Relaxed structures: Im-3m W(111) on P63mc MgTe(10-10)

2 cells of W(111) on 1 of MgTe(10-10), with [10-1] along [1-210]; the film is strained by +1.9% and −3.9% in the plane and +1.0% along its normal. The learned potential PET-MAD placed the film on the substrate, for up to three pairs of terminations. DFT then relaxed up to 6 Å on each side of the interface, with the rest of the substrate held and the rest of the film rigid, and the same atoms of each slab alone.

The interface (Mg10Te10W26), relaxed in r2SCAN+rVV10:
46
Lattice="4.5544 0 0 0 7.4361 0 0 0 43.2" pbc="T T F"
Te 4.552 4.424 7.051
Mg 0.001 6.939 7.911
Mg 2.276 3.749 8.474
Te 2.28 0.881 8.608
Te 2.277 4.636 11.178
Mg 2.276 7.42 11.27
Te 0 0.947 12.523
Mg 0 3.738 12.523
Mg 0 0.02 15.153
Te 0 4.665 15.153
Te 2.277 0.947 16.468
Mg 2.277 3.738 16.468
Mg 2.277 0.02 19.097
Te 2.277 4.665 19.097
Mg 0 3.575 20.239
Te 0 0.852 20.516
Te 0.011 4.969 22.676
Mg 0.008 0.248 23.438
Te 2.28 2.222 23.622
Mg 2.29 5.31 24.297
W 0.014 3.838 25.397
W 2.29 0.298 25.578
W 0.013 6.457 26.247
W 2.291 2.793 26.36
W 0.013 1.49 27.228
W 2.29 5.221 27.201
W 2.29 0.276 28.14
W 0.013 3.99 28.11
W 0.013 6.458 29.049
W 2.29 2.754 29.089
W 0.013 1.511 29.975
W 2.29 5.233 29.972
W 2.29 0.271 30.909
W 0.013 3.989 30.909
W 2.29 2.752 31.836
W 0.013 6.47 31.836
W 0.013 1.514 32.757
W 2.29 5.232 32.757
W 2.29 0.283 33.68
W 0.013 4.001 33.68
W 2.29 2.765 34.649
W 0.013 6.484 34.649
W 0.012 1.526 35.456
W 2.289 5.244 35.456
W 2.288 0.32 36.194
W 0.011 4.038 36.194

The strained slab of Im-3m W(111) alone (W26), relaxed in r2SCAN+rVV10:
26
Lattice="4.5544 0 0 0 7.4361 0 0 0 24" pbc="T T F"
W 2.296 0.227 6.727
W 0.018 3.945 6.727
W 2.296 2.716 7.458
W 0.018 6.434 7.458
W 0.018 1.473 8.199
W 2.296 5.191 8.199
W 2.296 0.238 9.234
W 0.018 3.957 9.234
W 2.296 2.729 10.127
W 0.018 6.447 10.126
W 0.018 1.489 11.061
W 2.296 5.207 11.061
W 2.296 0.254 11.997
W 0.019 3.972 11.997
W 2.295 2.735 12.923
W 0.018 6.453 12.923
W 0.018 1.497 13.845
W 2.295 5.215 13.845
W 2.295 0.266 14.767
W 0.018 3.984 14.767
W 2.295 2.748 15.737
W 0.018 6.466 15.737
W 0.017 1.508 16.544
W 2.294 5.226 16.544
W 2.294 0.302 17.282
W 0.017 4.02 17.282
